Relaxed point defects in Pd3AuGa4 (R3)

Each is one defect in a periodic cell, named by the atoms that it adds and removes. Nearby atoms may have rearranged, and its site needn't be the most stable one. Unless it was free, the lattice is the bulk crystal's, which may come from another functional.

One Pd vacancy (Au8Ga32Pd23), relaxed in r2SCAN:
63
Lattice="-7.0014 4.0423 5.7353 -7.0014 -4.0423 -5.7353 0 -8.0846 5.7353" pbc="T T T"
Ga -7.02 -4.041 -3.872
Pd -6.242 -6.472 -2.883
Pd -9.489 -3.491 -2.862
Pd -5.283 -2.154 -2.882
Ga -7.692 -1.596 -1.958
Ga -8.774 -5.873 -1.887
Ga -4.557 -4.666 -1.946
Au -7 -4.03 -1.239
Ga -7.001 -8.081 -1.028
Ga -10.502 -2.017 -1.009
Ga -3.511 -2.026 -1.013
Pd -6.25 -10.522 -0.009
Pd -5.276 -6.219 -0.001
Pd -9.732 -4.482 0.02
Pd -2.739 -4.454 0.002
Pd -12.99 -1.469 -0.006
Pd -5.994 -1.462 -0.01
Pd -1.782 -0.159 -0.002
Pd -8.79 -0.131 -0.014
Ga -8.826 -9.876 0.905
Ga -4.559 -8.702 0.929
Ga -7.682 -5.653 0.925
Ga -12.255 -3.843 0.922
Ga -5.26 -3.841 0.937
Ga -8.052 -2.627 0.929
Ga -1.055 -2.646 0.909
Ga -11.201 0.409 0.92
Ga -4.201 0.407 0.926
Au -7.066 -8.1 1.559
Au -10.496 -2.025 1.62
Au -3.509 -2.022 1.62
Ga -10.448 -6.183 1.778
Ga -3.5 -6.062 1.88
Ga -7.001 0.012 1.853
Pd -9.739 -8.478 2.837
Pd -5.261 1.889 2.844
Pd -2.733 -8.485 2.876
Pd -12.996 -5.511 2.854
Pd -5.984 -5.521 2.863
Pd -8.774 -4.19 2.87
Pd -1.797 -4.154 2.889
Pd -6.231 -2.447 2.867
Pd -9.493 0.555 2.86
Ga -12.272 -7.875 3.784
Ga -5.253 -7.867 3.775
Ga -8.052 -6.692 3.77
Ga -1.061 -6.672 3.792
Ga -11.193 -3.645 3.774
Ga -8.765 -1.816 3.793
Ga -4.543 -0.625 3.792
Ga -7.679 2.427 3.777
Ga -4.129 -3.6 3.896
Au -10.512 -6.059 4.476
Au -3.482 -6.016 4.526
Au -6.994 -0.013 4.488
Ga -7 -4.054 4.727
Pd -6.236 -6.468 5.72
Pd -9.495 -3.485 5.737
Pd -5.262 -2.173 5.725
Ga -4.442 -4.584 6.596
Ga -8.761 -5.842 6.654
Ga -7.702 -1.615 6.664
Au -6.971 -4.05 7.353

One Au vacancy (Au7Ga32Pd24), relaxed in r2SCAN:
63
Lattice="-7.0014 4.0423 5.7353 -7.0014 -4.0423 -5.7353 0 -8.0846 5.7353" pbc="T T T"
Ga -7.001 -4.042 -3.697
Pd -6.237 -6.457 -2.858
Pd -9.475 -3.497 -2.858
Pd -5.292 -2.173 -2.858
Ga -8.545 -5.719 -1.919
Ga -4.778 -4.541 -1.919
Ga -7.681 -1.867 -1.919
Ga -6.997 -8.071 -1.003
Ga -10.493 -2.032 -1.003
Ga -3.514 -2.024 -1.003
Pd -6.247 -10.529 0.025
Pd -9.483 -7.532 -0.014
Pd -5.265 -6.17 -0.028
Pd -9.712 -4.482 -0.028
Pd -2.738 -4.446 -0.014
Pd -12.996 -1.452 0.025
Pd -6.027 -1.475 -0.028
Pd -8.783 -0.148 -0.014
Pd -1.761 -0.146 0.025
Ga -7.633 -5.609 0.848
Ga -5.329 -3.806 0.848
Ga -8.042 -2.712 0.848
Ga -8.744 -9.893 0.92
Ga -4.557 -8.702 0.916
Ga -12.259 -3.83 0.916
Ga -1.063 -2.626 0.92
Ga -11.197 0.392 0.92
Ga -4.189 0.404 0.916
Au -7.001 -8.066 1.629
Au -10.486 -2.031 1.629
Au -3.517 -2.03 1.629
Ga -10.493 -6.072 1.854
Ga -3.498 -6.052 1.854
Ga -7.013 -0.004 1.854
Pd -9.704 -8.515 2.869
Pd -2.737 -8.509 2.87
Pd -13.002 -5.502 2.87
Pd -5.981 -5.496 2.854
Pd -8.771 -4.199 2.854
Pd -1.776 -4.147 2.869
Pd -6.252 -2.432 2.854
Pd -9.524 0.535 2.869
Pd -5.266 1.884 2.87
Ga -12.263 -7.873 3.805
Ga -5.277 -7.877 3.784
Ga -8.037 -6.72 3.769
Ga -1.053 -6.683 3.805
Ga -11.185 -3.619 3.784
Ga -4.165 -3.6 3.769
Ga -8.803 -1.807 3.769
Ga -4.543 -0.632 3.784
Ga -7.688 2.43 3.805
Au -10.496 -6.063 4.481
Au -3.504 -6.058 4.481
Au -7.004 -0.005 4.481
Ga -7.001 -4.042 4.718
Pd -6.239 -6.482 5.734
Pd -9.496 -3.482 5.734
Pd -5.269 -2.162 5.734
Ga -8.77 -5.862 6.657
Ga -4.541 -4.664 6.657
Ga -7.694 -1.601 6.657
Au -7.001 -4.042 7.352

One Ga vacancy (Au8Ga31Pd24), relaxed in r2SCAN:
63
Lattice="-7.0014 4.0423 5.7353 -7.0014 -4.0423 -5.7353 0 -8.0846 5.7353" pbc="T T T"
Ga -7.027 -3.966 -3.85
Pd -6.232 -6.469 -2.865
Pd -9.536 -3.542 -2.896
Pd -5.256 -2.184 -2.913
Ga -8.713 -5.841 -1.937
Ga -4.615 -4.61 -1.939
Au -7.056 -3.877 -1.278
Ga -10.312 -1.991 -1.061
Ga -6.993 -8.066 -1.004
Ga -3.545 -2.006 -1.017
Pd -6.235 -10.5 -0.022
Pd -9.488 -7.547 -0.019
Pd -5.27 -6.202 -0.015
Pd -9.743 -4.46 -0.023
Pd -2.742 -4.455 -0.007
Pd -13.003 -1.439 0.026
Pd -5.962 -1.434 0.015
Pd -8.807 -0.113 0.029
Pd -1.787 -0.134 -0.006
Ga -8.069 -2.581 0.813
Ga -4.554 -8.703 0.921
Ga -7.684 -5.651 0.898
Ga -12.257 -3.823 0.907
Ga -5.314 -3.81 0.871
Ga -1.052 -2.623 0.935
Ga -11.196 0.413 0.917
Ga -4.208 0.387 0.914
Ga -8.746 -9.911 1.04
Au -7.014 -8.107 1.634
Au -3.5 -2.064 1.629
Au -10.519 -2.017 1.604
Ga -10.487 -6.05 1.844
Ga -3.517 -6.069 1.858
Ga -7.005 0 1.861
Pd -9.783 -8.455 2.832
Pd -6.009 -5.505 2.846
Pd -8.769 -4.152 2.815
Pd -2.722 -8.497 2.866
Pd -12.988 -5.512 2.861
Pd -1.777 -4.192 2.869
Pd -6.247 -2.44 2.863
Pd -9.491 0.558 2.887
Pd -5.255 1.879 2.891
Ga -12.249 -7.877 3.804
Ga -5.384 -7.94 3.789
Ga -8.022 -6.842 3.767
Ga -1.069 -6.657 3.808
Ga -11.182 -3.628 3.78
Ga -4.194 -3.647 3.786
Ga -8.77 -1.801 3.767
Ga -4.567 -0.637 3.784
Ga -7.677 2.441 3.799
Au -3.547 -6.109 4.478
Au -10.465 -6.048 4.472
Au -7.001 0.007 4.498
Ga -7.029 -4.072 4.707
Pd -6.257 -6.475 5.735
Pd -9.486 -3.484 5.726
Pd -5.281 -2.172 5.734
Ga -4.548 -4.685 6.637
Ga -8.764 -5.843 6.666
Ga -7.696 -1.612 6.658
Au -6.986 -4.036 7.356
